Relaxed structures from a DFT study of SiH(CH3)2 adsorbed on Ir(111)

They can include metastable forms and reference structures, such as a clean host or a free molecule. Learned potentials proposed many of the starting structures, and made any amorphous part.

A slab (C2H7Ir96Si), relaxed in rev-vdW-DF2 with the first 64 atoms held:
106
Lattice="10.9144 0 0 -5.4572 9.4522 0 0 0 32.5" pbc="T T F"
Ir 1.364 0.788 6
Ir 4.093 0.788 6
Ir 6.822 0.788 6
Ir 9.55 0.788 6
Ir 0 3.151 6
Ir 2.729 3.151 6
Ir 5.457 3.151 6
Ir 8.186 3.151 6
Ir -1.364 5.514 6
Ir 1.364 5.514 6
Ir 4.093 5.514 6
Ir 6.822 5.514 6
Ir -2.729 7.877 6
Ir 0 7.877 6
Ir 2.729 7.877 6
Ir 5.457 7.877 6
Ir 0 0 8.228
Ir 2.729 0 8.228
Ir 5.457 0 8.228
Ir 8.186 0 8.228
Ir -1.364 2.363 8.228
Ir 1.364 2.363 8.228
Ir 4.093 2.363 8.228
Ir 6.822 2.363 8.228
Ir -2.729 4.726 8.228
Ir 0 4.726 8.228
Ir 2.729 4.726 8.228
Ir 5.457 4.726 8.228
Ir -4.093 7.089 8.228
Ir -1.364 7.089 8.228
Ir 1.364 7.089 8.228
Ir 4.093 7.089 8.228
Ir 0 1.575 10.456
Ir 2.729 1.575 10.456
Ir 5.457 1.575 10.456
Ir 8.186 1.575 10.456
Ir -1.364 3.938 10.456
Ir 1.364 3.938 10.456
Ir 4.093 3.938 10.456
Ir 6.822 3.938 10.456
Ir -2.729 6.301 10.456
Ir 0 6.301 10.456
Ir 2.729 6.301 10.456
Ir 5.457 6.301 10.456
Ir -4.093 8.665 10.456
Ir -1.364 8.665 10.456
Ir 1.364 8.665 10.456
Ir 4.093 8.665 10.456
Ir 1.364 0.788 12.684
Ir 4.093 0.788 12.684
Ir 6.822 0.788 12.684
Ir 9.55 0.788 12.684
Ir 0 3.151 12.684
Ir 2.729 3.151 12.684
Ir 5.457 3.151 12.684
Ir 8.186 3.151 12.684
Ir -1.364 5.514 12.684
Ir 1.364 5.514 12.684
Ir 4.093 5.514 12.684
Ir 6.822 5.514 12.684
Ir -2.729 7.877 12.684
Ir 0 7.877 12.684
Ir 2.729 7.877 12.684
Ir 5.457 7.877 12.684
Ir 5.466 0.002 14.905
Ir 8.189 0.002 14.907
Ir 1.369 2.36 14.901
Ir 4.103 2.362 14.9
Ir 6.827 2.37 14.91
Ir 9.549 2.362 14.9
Ir -0.001 4.721 14.905
Ir 2.739 4.723 14.907
Ir 5.468 4.72 14.905
Ir 8.184 4.718 14.905
Ir -4.088 7.081 14.899
Ir -1.363 7.08 14.905
Ir 1.369 7.085 14.899
Ir 4.101 7.082 14.908
Ir -5.453 9.449 14.902
Ir -2.723 9.448 14.9
Ir 0.014 1.567 17.084
Ir 2.739 1.565 17.083
Ir 5.46 1.558 17.082
Ir 8.206 1.556 17.085
Ir -1.34 3.929 17.079
Ir 1.378 3.929 17.084
Ir 4.097 3.929 17.08
Ir -2.716 6.302 17.082
Ir 0.014 6.294 17.082
Ir 2.739 6.295 17.085
Ir 5.469 6.3 17.083
Ir -4.079 8.658 17.083
Ir -1.352 8.655 17.087
Ir 1.377 8.654 17.083
Ir 4.107 8.654 17.085
Ir 6.835 3.93 17.186
Si 6.896 3.699 19.594
H 6.976 2.232 19.938
H 4.426 3.896 20.031
H -1.57 4.12 19.991
H 5.241 5.467 20.226
H -2.516 5.617 20.178
C 5.338 4.386 20.408
C -2.517 4.534 20.375
H 5.393 4.219 21.497
H 8.372 4.377 21.466

A slab (C2H7Ir96Si), relaxed in rev-vdW-DF2 with the first 64 atoms held:
106
Lattice="10.9144 0 0 -5.4572 9.4522 0 0 0 32.5" pbc="T T F"
Ir 1.364 0.788 6
Ir 4.093 0.788 6
Ir 6.822 0.788 6
Ir 9.55 0.788 6
Ir 0 3.151 6
Ir 2.729 3.151 6
Ir 5.457 3.151 6
Ir 8.186 3.151 6
Ir -1.364 5.514 6
Ir 1.364 5.514 6
Ir 4.093 5.514 6
Ir 6.822 5.514 6
Ir -2.729 7.877 6
Ir 0 7.877 6
Ir 2.729 7.877 6
Ir 5.457 7.877 6
Ir 0 0 8.228
Ir 2.729 0 8.228
Ir 5.457 0 8.228
Ir 8.186 0 8.228
Ir -1.364 2.363 8.228
Ir 1.364 2.363 8.228
Ir 4.093 2.363 8.228
Ir 6.822 2.363 8.228
Ir -2.729 4.726 8.228
Ir 0 4.726 8.228
Ir 2.729 4.726 8.228
Ir 5.457 4.726 8.228
Ir -4.093 7.089 8.228
Ir -1.364 7.089 8.228
Ir 1.364 7.089 8.228
Ir 4.093 7.089 8.228
Ir 0 1.575 10.456
Ir 2.729 1.575 10.456
Ir 5.457 1.575 10.456
Ir 8.186 1.575 10.456
Ir -1.364 3.938 10.456
Ir 1.364 3.938 10.456
Ir 4.093 3.938 10.456
Ir 6.822 3.938 10.456
Ir -2.729 6.301 10.456
Ir 0 6.301 10.456
Ir 2.729 6.301 10.456
Ir 5.457 6.301 10.456
Ir -4.093 8.665 10.456
Ir -1.364 8.665 10.456
Ir 1.364 8.665 10.456
Ir 4.093 8.665 10.456
Ir 1.364 0.788 12.684
Ir 4.093 0.788 12.684
Ir 6.822 0.788 12.684
Ir 9.55 0.788 12.684
Ir 0 3.151 12.684
Ir 2.729 3.151 12.684
Ir 5.457 3.151 12.684
Ir 8.186 3.151 12.684
Ir -1.364 5.514 12.684
Ir 1.364 5.514 12.684
Ir 4.093 5.514 12.684
Ir 6.822 5.514 12.684
Ir -2.729 7.877 12.684
Ir 0 7.877 12.684
Ir 2.729 7.877 12.684
Ir 5.457 7.877 12.684
Ir 0.005 0.008 14.906
Ir 8.203 0.003 14.902
Ir 1.35 2.348 14.92
Ir -1.347 2.363 14.925
Ir 4.091 2.358 14.903
Ir 6.837 2.361 14.901
Ir -2.726 4.72 14.89
Ir 0.001 4.707 14.905
Ir 2.725 4.715 14.901
Ir 5.467 4.722 14.9
Ir -4.085 7.09 14.913
Ir -1.358 7.08 14.897
Ir 1.368 7.08 14.9
Ir 4.104 7.091 14.9
Ir 0.006 9.447 14.895
Ir -2.729 9.451 14.896
Ir 8.167 1.546 17.079
Ir 2.774 1.563 17.081
Ir 5.474 1.562 17.077
Ir 1.407 3.946 17.075
Ir 4.114 3.93 17.08
Ir 6.829 3.934 17.077
Ir -2.705 6.287 17.079
Ir 0.017 6.304 17.08
Ir 2.748 6.291 17.084
Ir 5.471 6.287 17.081
Ir -4.063 8.631 17.081
Ir 1.377 8.649 17.081
Ir 4.096 8.638 17.076
Ir -1.345 8.654 17.08
Ir -1.365 3.959 17.166
Ir 0.046 1.533 17.312
H 0.352 0.965 18.784
Si -0.763 2.864 19.168
H 8.044 1.577 19.758
H 1.395 4.029 19.795
C 8.844 2.11 20.295
C 0.517 3.623 20.322
H 8.376 2.915 20.885
H 0.047 4.447 20.883
H 9.322 1.401 20.992
H 0.866 2.866 21.044

A slab (C2H7Ir96Si), relaxed in rev-vdW-DF2 with the first 64 atoms held:
106
Lattice="10.9144 0 0 -5.4572 9.4522 0 0 0 32.5" pbc="T T F"
Ir 1.364 0.788 6
Ir 4.093 0.788 6
Ir 6.822 0.788 6
Ir 9.55 0.788 6
Ir 0 3.151 6
Ir 2.729 3.151 6
Ir 5.457 3.151 6
Ir 8.186 3.151 6
Ir -1.364 5.514 6
Ir 1.364 5.514 6
Ir 4.093 5.514 6
Ir 6.822 5.514 6
Ir -2.729 7.877 6
Ir 0 7.877 6
Ir 2.729 7.877 6
Ir 5.457 7.877 6
Ir 0 0 8.228
Ir 2.729 0 8.228
Ir 5.457 0 8.228
Ir 8.186 0 8.228
Ir -1.364 2.363 8.228
Ir 1.364 2.363 8.228
Ir 4.093 2.363 8.228
Ir 6.822 2.363 8.228
Ir -2.729 4.726 8.228
Ir 0 4.726 8.228
Ir 2.729 4.726 8.228
Ir 5.457 4.726 8.228
Ir -4.093 7.089 8.228
Ir -1.364 7.089 8.228
Ir 1.364 7.089 8.228
Ir 4.093 7.089 8.228
Ir 0 1.575 10.456
Ir 2.729 1.575 10.456
Ir 5.457 1.575 10.456
Ir 8.186 1.575 10.456
Ir -1.364 3.938 10.456
Ir 1.364 3.938 10.456
Ir 4.093 3.938 10.456
Ir 6.822 3.938 10.456
Ir -2.729 6.301 10.456
Ir 0 6.301 10.456
Ir 2.729 6.301 10.456
Ir 5.457 6.301 10.456
Ir -4.093 8.665 10.456
Ir -1.364 8.665 10.456
Ir 1.364 8.665 10.456
Ir 4.093 8.665 10.456
Ir 1.364 0.788 12.684
Ir 4.093 0.788 12.684
Ir 6.822 0.788 12.684
Ir 9.55 0.788 12.684
Ir 0 3.151 12.684
Ir 2.729 3.151 12.684
Ir 5.457 3.151 12.684
Ir 8.186 3.151 12.684
Ir -1.364 5.514 12.684
Ir 1.364 5.514 12.684
Ir 4.093 5.514 12.684
Ir 6.822 5.514 12.684
Ir -2.729 7.877 12.684
Ir 0 7.877 12.684
Ir 2.729 7.877 12.684
Ir 5.457 7.877 12.684
Ir 0.001 0.001 14.896
Ir 5.474 0.008 14.905
Ir 8.192 0.02 14.92
Ir 6.83 2.348 14.925
Ir 1.368 2.356 14.913
Ir 4.1 2.363 14.89
Ir 9.546 2.355 14.906
Ir 0.004 4.715 14.9
Ir 2.737 4.72 14.9
Ir 5.467 4.714 14.901
Ir 8.192 4.709 14.902
Ir -4.085 7.086 14.895
Ir -1.354 7.091 14.9
Ir 1.372 7.098 14.901
Ir 4.097 7.093 14.902
Ir -2.718 9.451 14.897
Ir 0.044 1.566 17.081
Ir 2.753 1.561 17.079
Ir -1.339 3.949 17.076
Ir 1.383 3.933 17.081
Ir 4.1 3.934 17.077
Ir 6.837 3.969 17.079
Ir -2.708 6.297 17.081
Ir 0.019 6.29 17.083
Ir 2.746 6.287 17.08
Ir 5.477 6.293 17.077
Ir -1.358 8.648 17.08
Ir 1.379 8.623 17.075
Ir 4.126 8.632 17.081
Ir -4.074 8.653 17.08
Ir 5.439 1.565 17.167
Ir 8.246 1.557 17.312
H 8.891 1.582 18.784
Si 6.689 1.582 19.168
H 6.744 4.047 19.765
H 1.291 8.578 19.782
C 6.678 0.088 20.315
C 6.684 3.086 20.301
H 5.738 0.088 20.891
H 5.751 3.085 20.888
H 7.52 0.153 21.023
H 7.535 3.029 20.999
